Relaxed crystal structures

Fe2Pd5In (P4/mmm), relaxed in r2SCAN:
{"group": "P4/mmm", "cell": {"a": 3.965, "c": 7.59}, "sites": [["Fe", "1a", 0, 0, 0], ["Fe", "1c", 0.5, 0.5, 0], ["Pd", "1d", 0.5, 0.5, 0.5], ["Pd", "4i", 0, 0.5, 0.2279], ["In", "1b", 0, 0, 0.5]]}

FePd5CuIn (P4/mmm), relaxed in r2SCAN:
{"group": "P4/mmm", "cell": {"a": 3.992, "c": 7.408}, "sites": [["Fe", "1a", 0, 0, 0], ["Cu", "1c", 0.5, 0.5, 0], ["Pd", "1d", 0.5, 0.5, 0.5], ["Pd", "4i", 0, 0.5, 0.2251], ["In", "1b", 0, 0, 0.5]]}
